Relaxed crystal structures

La3RhSb (Pnma), relaxed in r2SCAN+rVV10:
{"group": "Pnma", "cell": {"a": 8.387, "b": 4.73, "c": 15.165}, "sites": [["La", "4c", 0.0345, 0.25, 0.1002], ["La", "4c", 0.1388, 0.25, 0.5088], ["La", "4c", 0.3069, 0.25, 0.7834], ["Rh", "4c", 0.1765, 0.25, 0.9363], ["Sb", "4c", 0.4161, 0.25, 0.1788]]}

TbRhSb (Pnma), relaxed in r2SCAN+rVV10:
{"group": "Pnma", "cell": {"a": 7.137, "b": 4.525, "c": 7.798}, "sites": [["Tb", "4c", 0.009, 0.25, 0.2019], ["Rh", "4c", 0.3048, 0.25, 0.9171], ["Sb", "4c", 0.1942, 0.25, 0.591]]}

Ti2NiRhSb2 (R3m), relaxed in r2SCAN+rVV10:
{"group": "R3m", "cell": {"a": 4.228, "c": 20.918}, "sites": [["Ti", "3a", 0, 0, 0], ["Ti", "3a", 0, 0, 0.4971], ["Ni", "3a", 0, 0, 0.121], ["Rh", "3a", 0, 0, 0.6251], ["Sb", "3a", 0, 0, 0.2438], ["Sb", "3a", 0, 0, 0.7509]]}

SrRh2Sb2 (P4/nmm), relaxed in r2SCAN+rVV10:
{"group": "P4/nmm", "origin": 2, "cell": {"a": 4.556, "c": 10.519}, "sites": [["Sr", "2c", 0.25, 0.25, 0.2489], ["Rh", "2a", 0.75, 0.25, 0], ["Rh", "2c", 0.25, 0.25, 0.6228], ["Sb", "2b", 0.75, 0.25, 0.5], ["Sb", "2c", 0.25, 0.25, 0.8719]]}

Ho6RhSb2 (P-62m), relaxed in r2SCAN+rVV10:
{"group": "P-62m", "cell": {"a": 8.17, "c": 4.066}, "sites": [["Ho", "3f", 0.4004, 0, 0], ["Ho", "3g", 0.7588, 0, 0.5], ["Rh", "1a", 0, 0, 0], ["Sb", "2d", "1/3", "2/3", 0.5]]}

CeRhSb (Pnma), relaxed in r2SCAN+rVV10:
{"group": "Pnma", "cell": {"a": 7.375, "b": 4.64, "c": 7.79}, "sites": [["Ce", "4c", 0.0148, 0.25, 0.1992], ["Rh", "4c", 0.2954, 0.25, 0.9197], ["Sb", "4c", 0.185, 0.25, 0.5903]]}

Ti5RhSb2 (I4/mcm), relaxed in r2SCAN+rVV10:
{"group": "I4/mcm", "cell": {"a": 10.417, "c": 5.22}, "sites": [["Ti", "4b", 0, 0.5, 0.25], ["Ti", "16k", 0.0732, 0.2108, 0], ["Rh", "4a", 0, 0, 0.25], ["Sb", "8h", 0.1633, 0.6633, 0]]}

Tb4Rh7Sb6 (Im-3m), relaxed in r2SCAN+rVV10:
{"group": "Im-3m", "cell": {"a": 8.713}, "sites": [["Tb", "8c", 0.25, 0.25, 0.25], ["Rh", "2a", 0, 0, 0], ["Rh", "12d", 0.25, 0, 0.5], ["Sb", "12e", 0.3178, 0, 0]]}

LiRh2Sb (Fm-3m), relaxed in r2SCAN+rVV10:
{"group": "Fm-3m", "cell": {"a": 6.114}, "sites": [["Li", "4a", 0, 0, 0], ["Rh", "8c", 0.25, 0.25, 0.25], ["Sb", "4b", 0.5, 0.5, 0.5]]}

NaRh2Sb (Fm-3m), relaxed in r2SCAN+rVV10:
{"group": "Fm-3m", "cell": {"a": 6.296}, "sites": [["Na", "4a", 0, 0, 0], ["Rh", "8c", 0.25, 0.25, 0.25], ["Sb", "4b", 0.5, 0.5, 0.5]]}

CeRhIn4Sb (P4/mmm), relaxed in r2SCAN+rVV10:
{"group": "P4/mmm", "cell": {"a": 4.613, "c": 7.769}, "sites": [["Ce", "1a", 0, 0, 0], ["Rh", "1b", 0, 0, 0.5], ["In", "4i", 0, 0.5, 0.3105], ["Sb", "1c", 0.5, 0.5, 0]]}

Li4Rh8SbTe3 (Pm-3m), relaxed in r2SCAN+rVV10:
{"group": "Pm-3m", "cell": {"a": 6.15}, "sites": [["Sb", "1a", 0, 0, 0], ["Te", "3c", 0, 0.5, 0.5], ["Li", "1b", 0.5, 0.5, 0.5], ["Li", "3d", 0.5, 0, 0], ["Rh", "8g", 0.2504, 0.2504, 0.2504]]}
